Relaxed crystal structures

Sc5TaN6 (C2/m), relaxed in r2SCAN:
{"group": "C2/m", "cell": {"a": 5.466, "b": 9.466, "c": 5.465, "beta": 109.47}, "sites": [["Sc", "2a", 0, 0, 0], ["Sc", "4g", 0, 0.3321, 0], ["Sc", "4h", 0, 0.1665, 0.5], ["Ta", "2d", 0, 0.5, 0.5], ["N", "4i", 0.2584, 0, 0.744], ["N", "8j", 0.2429, 0.3384, 0.7435]]}

Sc30Ta6(CN)N35 (Cm), no spin, relaxed in r2SCAN:
{"group": "Cm", "cell": {"a": 16.585, "b": 9.453, "c": 11.057, "beta": 110.42}, "sites": [["Sc", "2a", 0, 0, 0], ["Sc", "2a", 0.3349, 0, 0.0001], ["Sc", "2a", 0.6672, 0, -0.0017], ["Sc", "2a", -0.0015, 0, 0.5007], ["Sc", "2a", 0.3216, 0, 0.516], ["Sc", "2a", 0.666, 0, 0.4976], ["Sc", "4b", 0.0005, 0.3294, -0.0031], ["Sc", "4b", 0.3336, 0.3312, 0.0013], ["Sc", "4b", 0.6672, 0.3328, 0.0013], ["Sc", "4b", -0.0029, 0.3342, 0.5], ["Sc", "4b", 0.3322, 0.3313, 0.5018], ["Sc", "4b", 0.6628, 0.3285, 0.4996], ["Sc", "4b", 0.0001, 0.1677, 0.2485], ["Sc", "4b", 0.3337, 0.1642, 0.2526], ["Sc", "4b", 0.669, 0.169, 0.2498], ["Sc", "4b", -0.0014, 0.1666, 0.7503], ["Sc", "4b", 0.3317, 0.1688, 0.7533], ["Sc", "4b", 0.6646, 0.166, 0.7498], ["Ta", "2a", 0.1652, 0, 0.2528], ["Ta", "2a", 0.5084, 0, 0.2362], ["Ta", "2a", 0.8339, 0, 0.2503], ["Ta", "2a", 0.1654, 0, 0.7534], ["Ta", "2a", 0.4971, 0, 0.7512], ["Ta", "2a", 0.8313, 0, 0.7504], ["N", "2a", 0.0847, 0, 0.3707], ["N", "2a", 0.4395, 0, 0.3396], ["N", "2a", 0.7542, 0, 0.3722], ["N", "2a", 0.0852, 0, 0.8731], ["N", "2a", 0.4192, 0, 0.8719], ["N", "2a", 0.7527, 0, 0.8712], ["N", "2a", 0.2479, 0, 0.1308], ["N", "2a", 0.5853, 0, 0.1213], ["N", "2a", 0.9134, 0, 0.1298], ["N", "2a", 0.2412, 0, 0.6348], ["N", "2a", 0.5778, 0, 0.6268], ["N", "2a", 0.9119, 0, 0.6283], ["N", "4b", 0.0847, 0.3359, 0.369], ["N", "4b", 0.4141, 0.3365, 0.3721], ["N", "4b", 0.7419, 0.3362, 0.374], ["N", "4b", 0.0806, 0.3381, 0.8714], ["N", "4b", 0.4134, 0.3397, 0.8724], ["N", "4b", 0.7466, 0.3383, 0.873], ["N", "4b", 0.2532, 0.3376, 0.129], ["N", "4b", 0.5859, 0.3394, 0.1281], ["N", "4b", 0.9206, 0.3348, 0.1202], ["N", "4b", 0.2507, 0.3389, 0.6286], ["N", "4b", 0.5834, 0.3377, 0.6289], ["N", "4b", 0.9169, 0.3355, 0.6374], ["C", "2a", 0.3936, 0, 0.4108]]}
